Relaxed structures: Hf4AlGe7

In Hf4AlGe7, one Al atom in 4 was replaced by Si or Zn. All runs used one cell of 48 atoms, in which the atoms and the lattice relaxed.

Hf4AlGe7 (C2), relaxed in HSE06:
{"group": "C2", "cell": {"a": 5.347, "b": 5.346, "c": 15.066, "beta": 100.21}, "sites": [["Al", "2a", 0, 0.0001, 0], ["Ge", "2a", 0, 0.5001, 0], ["Ge", "2b", 0, 0.2499, 0.5], ["Ge", "2b", 0, 0.7499, 0.5], ["Ge", "4c", 0.1541, 0.5, 0.3081], ["Ge", "4c", 0.1586, 0.25, 0.8172], ["Hf", "4c", 0.1755, 0.75, 0.8511], ["Hf", "4c", 0.1776, 0, 0.3551]]}

Si substituting for Al in Hf4AlGe7 (C2), 1 in 4, relaxed in r2SCAN:
48
Lattice="0.002 -7.533 -0.0011 7.533 -0.002 -0.0011 1.8816 -1.8816 14.9217" pbc="T T T"
Al 7.535 -7.534 0.009
Ge 1.882 -5.649 -0.002
Ge 5.653 -5.65 -0.002
Si 0.002 -3.765 -0.001
Ge 1.882 -1.886 -0.001
Ge 5.652 -1.887 0
Al 3.767 0 -0.001
Hf 1.895 -7.532 2.208
Hf 5.643 -7.533 2.208
Hf 1.834 -3.766 2.161
Hf 5.701 -3.767 2.161
Ge 3.768 -5.625 2.731
Ge 3.767 -1.908 2.737
Ge 7.534 -5.679 2.799
Ge 7.533 -1.856 2.804
Ge 1.895 -5.647 4.584
Ge 5.64 -5.647 4.584
Ge 1.894 -1.887 4.587
Ge 5.639 -1.888 4.588
Hf 3.768 -7.533 5.306
Hf 7.533 -7.533 5.293
Hf 3.767 -3.768 5.319
Hf 7.532 -3.77 5.308
Ge 1.882 -7.533 7.454
Ge 5.65 -7.534 7.459
Ge 3.766 -5.65 7.465
Ge 7.535 -5.649 7.459
Ge 1.882 -3.767 7.46
Ge 5.649 -3.769 7.466
Ge 3.766 -1.883 7.46
Ge 7.532 -1.885 7.455
Hf 5.651 -5.651 9.625
Hf 1.881 -5.65 9.611
Hf 1.881 -1.882 9.602
Hf 5.649 -1.883 9.613
Ge 3.763 -7.543 10.331
Ge 7.537 -7.544 10.334
Ge 3.762 -3.756 10.333
Ge 7.535 -3.756 10.336
Ge 3.795 -5.649 12.115
Ge 7.505 -5.65 12.119
Ge 3.741 -1.882 12.184
Ge 7.557 -1.883 12.189
Hf 5.651 -7.541 12.711
Hf 5.65 -3.756 12.712
Hf 1.884 -7.481 12.759
Hf 1.883 -3.815 12.76
Al 5.65 -5.649 14.909

Si substituting for Al in Hf4AlGe7 (C2), 1 in 4, relaxed in PBEsol:
48
Lattice="0.0019 -7.5185 -0.0012 7.5185 -0.0019 -0.0012 1.8777 -1.8777 14.6617" pbc="T T T"
Al 7.52 -7.52 0.007
Ge 1.878 -5.637 -0.002
Ge 5.643 -5.638 -0.002
Si 0.002 -3.758 -0.001
Ge 1.878 -1.883 -0.001
Ge 5.641 -1.884 0
Al 3.76 0 -0.001
Hf 1.832 -3.759 2.145
Hf 5.689 -3.76 2.145
Hf 1.893 -7.518 2.188
Hf 5.629 -7.518 2.188
Ge 7.519 -5.67 2.72
Ge 3.76 -5.613 2.662
Ge 3.76 -1.905 2.668
Ge 7.518 -1.85 2.725
Ge 1.89 -5.636 4.531
Ge 5.631 -5.637 4.53
Ge 1.888 -1.883 4.534
Ge 5.63 -1.884 4.534
Hf 3.761 -7.518 5.195
Hf 7.519 -7.519 5.184
Hf 3.76 -3.761 5.204
Hf 7.518 -3.762 5.195
Ge 1.878 -7.519 7.325
Ge 5.639 -7.519 7.329
Ge 3.758 -5.639 7.333
Ge 7.52 -5.638 7.329
Ge 1.878 -3.76 7.33
Ge 5.638 -3.761 7.334
Ge 3.759 -1.879 7.33
Ge 7.517 -1.881 7.326
Hf 1.878 -5.639 9.464
Hf 5.639 -5.64 9.474
Hf 1.877 -1.878 9.456
Hf 5.638 -1.879 9.464
Ge 3.756 -7.527 10.125
Ge 7.521 -7.528 10.128
Ge 7.52 -3.75 10.128
Ge 3.755 -3.75 10.127
Ge 3.79 -5.638 11.934
Ge 7.488 -5.639 11.938
Ge 3.733 -1.878 11.993
Ge 7.543 -1.879 11.997
Hf 1.88 -7.468 12.514
Hf 5.64 -7.529 12.47
Hf 1.879 -3.806 12.515
Hf 5.639 -3.746 12.471
Al 5.639 -5.638 14.651

Si substituting for Al in Hf4AlGe7 (C2), 1 in 4, relaxed in HSE06:
48
Lattice="0.0021 -7.5449 -0.0013 7.5449 -0.0021 -0.0013 1.8842 -1.8842 14.8795" pbc="T T T"
Al 3.775 -7.545 -0.002
Al 7.547 -7.546 0.008
Ge 1.884 -5.657 -0.003
Ge 5.663 -5.657 -0.002
Si 0.002 -3.771 -0.001
Ge 1.884 -1.89 -0.001
Ge 5.662 -1.892 0
Hf 1.898 -7.544 2.205
Hf 5.651 -7.545 2.205
Hf 1.837 -3.772 2.16
Hf 5.71 -3.773 2.16
Ge 3.774 -5.634 2.717
Ge 3.773 -1.91 2.725
Ge 7.546 -5.689 2.782
Ge 7.545 -1.858 2.788
Ge 1.897 -5.656 4.58
Ge 5.649 -5.657 4.58
Ge 1.896 -1.89 4.584
Ge 5.649 -1.891 4.585
Hf 3.774 -7.544 5.287
Hf 7.545 -7.545 5.274
Hf 3.773 -3.774 5.299
Hf 7.544 -3.776 5.288
Ge 1.885 -7.545 7.432
Ge 5.659 -7.546 7.438
Ge 3.772 -5.659 7.443
Ge 7.547 -5.658 7.438
Ge 1.884 -3.773 7.439
Ge 5.658 -3.775 7.444
Ge 3.772 -1.886 7.439
Ge 7.544 -1.888 7.434
Hf 1.884 -5.659 9.589
Hf 5.66 -5.66 9.602
Hf 1.883 -1.885 9.58
Hf 5.658 -1.886 9.59
Ge 3.769 -7.554 10.292
Ge 7.548 -7.555 10.295
Ge 3.768 -3.762 10.294
Ge 7.547 -3.763 10.297
Ge 3.802 -5.658 12.089
Ge 7.516 -5.659 12.094
Ge 3.747 -1.885 12.154
Ge 7.569 -1.886 12.16
Hf 5.66 -7.553 12.671
Hf 1.887 -7.493 12.717
Hf 1.886 -3.82 12.718
Hf 5.659 -3.762 12.672
Al 5.659 -5.658 14.867

Zn substituting for Al in Hf4AlGe7 (C2), 1 in 4, relaxed in r2SCAN:
48
Lattice="-0.0002 -7.5443 0.0017 7.5443 0.0002 0.0017 1.8893 -1.8893 14.877" pbc="T T T"
Ge 1.877 -5.648 0.001
Ge 5.668 -5.648 0.003
Zn -0.001 -3.773 0.001
Al 3.772 -3.772 0.005
Ge 1.878 -1.894 0.001
Ge 5.668 -1.895 0.002
Al 3.772 0 0.001
Hf 1.881 -7.545 2.215
Hf 5.663 -7.545 2.216
Hf 1.899 -3.773 2.218
Hf 5.645 -3.773 2.219
Ge 3.772 -5.663 2.72
Ge 7.544 -5.647 2.695
Ge 3.772 -1.883 2.722
Ge 7.544 -1.899 2.695
Ge 1.885 -5.659 4.561
Ge 5.662 -5.659 4.562
Ge 1.885 -1.888 4.561
Ge 5.662 -1.888 4.562
Hf 3.774 -7.545 5.289
Hf 7.546 -7.545 5.289
Hf 3.774 -3.773 5.291
Hf 7.546 -3.774 5.288
Ge 1.889 -7.545 7.44
Ge 5.66 -7.546 7.441
Ge 3.774 -5.66 7.442
Ge 7.545 -5.66 7.441
Ge 1.888 -3.773 7.439
Ge 5.661 -3.773 7.44
Ge 3.774 -1.888 7.439
Ge 7.546 -1.887 7.439
Hf 1.887 -5.659 9.592
Hf 5.661 -5.659 9.593
Hf 1.888 -1.887 9.588
Hf 5.66 -1.887 9.591
Ge 3.773 -7.543 10.318
Ge 7.547 -7.543 10.32
Ge 3.773 -3.776 10.317
Ge 7.547 -3.776 10.319
Ge 3.763 -5.661 12.186
Ge 7.558 -5.661 12.187
Ge 3.779 -1.889 12.157
Ge 7.542 -1.889 12.16
Hf 1.888 -7.56 12.661
Hf 5.66 -7.543 12.667
Hf 1.888 -3.763 12.661
Hf 5.66 -3.78 12.666
Al 1.889 -1.889 14.873

Zn substituting for Al in Hf4AlGe7 (C2), 1 in 4, relaxed in PBEsol:
48
Lattice="-0.0003 -7.5223 0.0019 7.5223 0.0003 0.0019 1.8842 -1.8842 14.6588" pbc="T T T"
Ge 1.867 -5.627 0.002
Ge 5.656 -5.627 0.003
Zn -0.001 -3.762 0.001
Al 3.761 -3.761 0.006
Ge 1.868 -1.893 0.001
Ge 5.656 -1.894 0.002
Al 3.761 0 0.001
Hf 1.876 -7.524 2.199
Hf 5.646 -7.523 2.2
Hf 1.889 -3.762 2.2
Hf 5.632 -3.762 2.201
Ge 7.522 -5.633 2.641
Ge 7.522 -1.892 2.641
Ge 3.761 -5.646 2.661
Ge 3.761 -1.879 2.662
Ge 1.881 -5.642 4.518
Ge 5.645 -5.642 4.519
Ge 1.881 -1.883 4.518
Ge 5.646 -1.883 4.52
Hf 3.763 -7.523 5.199
Hf 7.525 -7.523 5.198
Hf 3.764 -3.763 5.2
Hf 7.525 -3.763 5.198
Ge 1.883 -7.523 7.331
Ge 5.644 -7.524 7.332
Ge 3.763 -5.643 7.333
Ge 7.524 -5.644 7.332
Ge 1.883 -3.763 7.33
Ge 5.645 -3.761 7.332
Ge 3.763 -1.882 7.33
Ge 7.524 -1.882 7.33
Hf 1.882 -5.643 9.464
Hf 5.644 -5.643 9.466
Hf 1.883 -1.881 9.46
Hf 5.644 -1.882 9.463
Ge 3.762 -7.522 10.143
Ge 7.525 -7.522 10.145
Ge 3.762 -3.765 10.142
Ge 7.525 -3.764 10.144
Ge 3.753 -5.645 12.022
Ge 7.535 -5.645 12.024
Ge 3.767 -1.884 11.999
Ge 7.521 -1.884 12.002
Hf 1.883 -7.535 12.461
Hf 5.644 -7.521 12.465
Hf 1.883 -3.756 12.461
Hf 5.644 -3.769 12.464
Al 1.884 -1.884 14.655

Zn substituting for Al in Hf4AlGe7 (C2), 1 in 4, relaxed in HSE06:
48
Lattice="-0.0003 -7.5572 0.0019 7.5572 0.0003 0.0019 1.893 -1.893 14.8437" pbc="T T T"
Ge 1.883 -5.661 0.002
Ge 5.675 -5.66 0.003
Zn -0.001 -3.779 0.001
Al 3.778 -3.779 0.006
Ge 1.884 -1.895 0.001
Ge 5.675 -1.895 0.002
Al 3.779 0 0.001
Hf 1.883 -7.559 2.214
Hf 5.674 -7.558 2.215
Hf 1.906 -3.78 2.22
Hf 5.651 -3.78 2.221
Ge 3.778 -5.676 2.709
Ge 7.557 -5.655 2.681
Ge 3.779 -1.884 2.71
Ge 7.557 -1.904 2.681
Ge 1.889 -5.669 4.561
Ge 5.672 -5.669 4.562
Ge 1.888 -1.892 4.561
Ge 5.673 -1.891 4.562
Hf 3.781 -7.558 5.275
Hf 7.559 -7.558 5.275
Hf 3.781 -3.78 5.276
Hf 7.56 -3.781 5.273
Ge 1.892 -7.558 7.424
Ge 5.67 -7.559 7.425
Ge 3.781 -5.67 7.425
Ge 7.559 -5.67 7.425
Ge 1.892 -3.78 7.423
Ge 5.671 -3.779 7.424
Ge 3.78 -1.891 7.423
Ge 7.559 -1.891 7.422
Hf 1.891 -5.669 9.574
Hf 5.671 -5.669 9.574
Hf 1.891 -1.89 9.569
Hf 5.67 -1.891 9.572
Ge 3.78 -7.556 10.286
Ge 7.56 -7.556 10.288
Ge 3.78 -3.783 10.285
Ge 7.56 -3.783 10.287
Ge 3.788 -1.893 12.135
Ge 7.553 -1.893 12.138
Ge 3.767 -5.672 12.167
Ge 7.574 -5.671 12.169
Hf 1.891 -7.578 12.626
Hf 5.67 -7.555 12.635
Hf 1.892 -3.766 12.625
Hf 5.67 -3.788 12.634
Al 1.893 -1.893 14.839
